Relaxed structures: P-3m1 SiTe2(10-10) on Fm-3m LiH(100)

3 cells of SiTe2(10-10) on 10 of LiH(100), with [1-213] along [010]; the film is strained by +3.5% and −0.2% in the plane and −1.4% along its normal. The learned potential PET-MAD placed the film on the substrate, for up to three pairs of terminations. DFT then relaxed up to 6 Å on each side of the interface, with the rest of the substrate held and the rest of the film rigid, and the same atoms of each slab alone.

The interface (90 H, 90 Li, 12 Si and 24 Te atoms), relaxed in r2SCAN+rVV10:
216
Lattice="-5.6441 5.6441 0 -8.4661 -5.6441 0 0 0 46.08" pbc="T T F"
H -7.055 -4.232 7.043
H -9.877 -1.41 7.043
H -7.055 -1.41 7.043
H -4.233 -1.41 7.043
H -9.877 1.412 7.043
H -7.055 1.412 7.043
H -4.233 1.412 7.043
H -1.411 1.412 7.043
H -7.055 4.234 7.043
H -4.233 4.234 7.043
Li -8.467 -2.823 7.106
Li -5.645 -2.823 7.106
Li -11.289 -0.001 7.106
Li -8.467 -0.001 7.106
Li -5.645 -0.001 7.106
Li -2.823 -0.001 7.106
Li -0.001 -0.001 7.106
Li -8.467 2.821 7.106
Li -5.645 2.821 7.106
Li -2.823 2.821 7.106
H -8.465 -5.643 9.03
Li -7.057 -4.232 9.026
H -11.287 -2.821 9.03
H -8.465 -2.821 9.03
H -5.643 -2.821 9.03
Li -9.879 -1.41 9.026
Li -7.057 -1.41 9.026
Li -4.235 -1.41 9.026
H -11.287 0.001 9.03
H -8.465 0.001 9.03
H -5.643 0.001 9.03
H -2.821 0.001 9.03
Li -9.879 1.412 9.026
Li -7.057 1.412 9.026
Li -4.235 1.412 9.026
Li -1.413 1.412 9.026
H -8.465 2.823 9.03
H -5.643 2.823 9.03
Li -7.057 4.234 9.026
Li -4.235 4.234 9.026
H -7.055 -4.233 11.008
Li -8.466 -2.822 11.008
Li -5.644 -2.822 11.008
H -9.877 -1.411 11.008
H -7.055 -1.411 11.008
H -4.233 -1.411 11.008
Li -11.288 0 11.008
Li -8.466 0 11.008
Li -5.644 0 11.008
Li -2.822 0 11.008
Li 0 0 11.008
H -9.877 1.411 11.008
H -7.055 1.411 11.008
H -4.233 1.411 11.008
H -1.411 1.411 11.008
Li -8.466 2.822 11.008
Li -5.644 2.822 11.008
Li -2.822 2.822 11.008
H -7.055 4.233 11.008
H -4.233 4.233 11.008
Li -7.055 -4.233 13.003
H -8.466 -2.822 13.003
H -5.644 -2.822 13.003
Li -9.877 -1.411 13.003
Li -7.055 -1.411 13.003
Li -4.233 -1.411 13.003
H -11.288 0 13.003
H -8.466 0 13.003
H -5.644 0 13.003
H -2.822 0 13.003
H 0 0 13.003
Li -9.877 1.411 13.003
Li -7.055 1.411 13.003
Li -4.233 1.411 13.003
Li -1.411 1.411 13.003
H -8.466 2.822 13.003
H -5.644 2.822 13.003
H -2.822 2.822 13.003
Li -7.055 4.233 13.003
Li -4.233 4.233 13.003
H -7.055 -4.233 14.999
Li -8.466 -2.822 14.999
Li -5.644 -2.822 14.999
H -9.877 -1.411 14.999
H -7.055 -1.411 14.999
H -4.233 -1.411 14.999
Li -11.288 0 14.999
Li -8.466 0 14.999
Li -5.644 0 14.999
Li -2.822 0 14.999
Li 0 0 14.999
H -9.877 1.411 14.999
H -7.055 1.411 14.999
H -4.233 1.411 14.999
H -1.411 1.411 14.999
Li -8.466 2.822 14.999
Li -5.644 2.822 14.999
Li -2.822 2.822 14.999
H -7.055 4.233 14.999
H -4.233 4.233 14.999
Li -7.055 -4.233 16.994
H -8.466 -2.822 16.994
H -5.644 -2.822 16.994
Li -9.877 -1.411 16.994
Li -7.055 -1.411 16.994
Li -4.233 -1.411 16.994
H -11.288 0 16.994
H -8.466 0 16.994
H -5.644 0 16.994
H -2.822 0 16.994
H 0 0 16.994
Li -9.877 1.411 16.994
Li -7.055 1.411 16.994
Li -4.233 1.411 16.994
Li -1.411 1.411 16.994
H -8.466 2.822 16.994
H -5.644 2.822 16.994
H -2.822 2.822 16.994
Li -7.055 4.233 16.994
Li -4.233 4.233 16.994
H -7.057 -4.233 18.972
Li -8.467 -2.82 18.975
Li -5.643 -2.818 18.976
H -9.875 -1.412 18.979
H -7.054 -1.408 18.98
H -4.23 -1.408 18.983
Li -11.286 -0.002 18.974
Li -8.461 0.002 18.977
Li -5.643 0.002 18.983
Li -2.824 0 18.981
H -9.872 1.412 18.978
H -7.053 1.411 18.986
H -4.233 1.41 18.987
H -1.413 1.411 18.981
Li -8.462 2.823 18.98
Li -5.644 2.818 18.982
Li -2.823 2.819 18.978
H -7.056 4.231 18.984
H -4.234 4.229 18.978
Li -5.647 5.641 18.976
Li -7.06 -4.233 20.941
H -5.643 -2.817 20.943
H -11.279 -0.004 20.936
Li -9.877 -4.232 20.962
H -8.473 -2.816 20.958
Li -9.871 -1.41 20.957
Li -7.054 -1.408 20.967
Li -4.235 -1.406 20.971
H -8.461 -0.001 20.973
H -5.644 0.004 20.98
H -2.82 0.005 20.978
H -0.009 -0.003 20.95
Li -9.871 1.414 20.952
Li -7.047 1.408 20.982
Li -4.237 1.409 20.984
H -8.457 2.822 20.969
H -5.643 2.815 20.979
H -2.818 2.817 20.968
Li -7.05 4.23 20.97
Li -4.234 4.226 20.958
Li -8.453 -5.631 22.897
H -7.062 -4.242 22.865
Li -11.262 -2.809 22.918
Li -8.457 -2.83 22.915
Li -5.662 -2.843 22.878
H -12.681 -1.385 22.903
H -4.231 -1.435 22.935
Li -11.294 0.015 22.857
Li -8.473 -0.002 22.933
Li -2.8 -0.005 22.93
H -9.884 1.418 22.93
Li -8.466 2.817 22.915
H -9.867 -4.229 22.976
H -9.882 -1.394 22.979
H -7.059 -1.435 22.969
Li -5.663 -0.019 22.974
H -7.061 1.409 22.999
H -4.222 1.409 23.028
Li -5.646 2.84 22.966
H -7.048 4.239 22.986
Te -3.966 3.201 25.922
Te -4.738 -0.572 25.968
Te -11.256 1.271 26.016
Si -5.807 -2.313 27.479
Si -12.46 -0.428 27.466
Si -4.93 1.454 27.481
Te -8.198 -2.039 28.24
Te -0.73 -0.133 28.26
Te -7.315 1.73 28.266
Te -4.667 -2.36 29.732
Te -11.288 -0.49 29.699
Te -3.755 1.408 29.712
Si -7.053 -2.043 30.484
Si -13.658 -0.156 30.482
Si -6.131 1.726 30.485
Te -8.114 -3.767 32.043
Te -7.174 -0.004 32.043
Te -6.233 3.759 32.043
Te -4.494 -2.628 33.135
Te -11.079 -0.747 33.135
Te -3.553 1.134 33.135
Si -4.812 -0.546 34.626
Si -11.397 1.335 34.626
Si -3.872 3.217 34.626
Te -8.074 -3.78 35.326
Te -7.133 -0.017 35.326
Te -6.192 3.746 35.326
Te -11.166 -2.658 36.839
Te -3.641 -0.776 36.839
Te -10.225 1.105 36.839
Si -6.942 -4.023 37.634
Si -6.001 -0.26 37.634
Si -5.06 3.502 37.634
Te -7.035 -2 39.168
Te -13.62 -0.119 39.168
Te -6.094 1.762 39.168

The strained slab of P-3m1 SiTe2(10-10) alone (12 Si and 24 Te atoms), relaxed in r2SCAN+rVV10:
36
Lattice="-5.6441 5.6441 0 -8.4661 -5.6441 0 0 0 26.88" pbc="T T F"
Te -4.786 -0.562 6.837
Te -11.371 1.32 6.837
Te -3.846 3.201 6.838
Si -5.831 -2.299 8.356
Si -12.416 -0.417 8.356
Si -4.891 1.463 8.356
Te -8.202 -2.026 9.176
Te -0.677 -0.142 9.176
Te -7.261 1.738 9.176
Te -4.642 -2.353 10.582
Te -11.228 -0.473 10.582
Te -3.702 1.409 10.582
Si -7.005 -2.034 11.387
Si -13.59 -0.152 11.387
Si -6.064 1.729 11.387
Te -8.025 -3.77 12.952
Te -7.084 -0.007 12.952
Te -6.143 3.756 12.952
Te -4.405 -2.631 14.044
Te -10.989 -0.75 14.044
Te -3.464 1.132 14.044
Si -4.723 -0.549 15.536
Si -11.307 1.333 15.536
Si -3.782 3.214 15.536
Te -7.984 -3.783 16.235
Te -7.043 -0.02 16.235
Te -6.103 3.743 16.235
Te -11.076 -2.66 17.748
Te -3.551 -0.779 17.748
Te -10.136 1.102 17.748
Si -6.852 -4.026 18.543
Si -5.912 -0.263 18.543
Si -4.971 3.5 18.543
Te -6.945 -2.003 20.077
Te -13.53 -0.122 20.077
Te -6.005 1.76 20.077
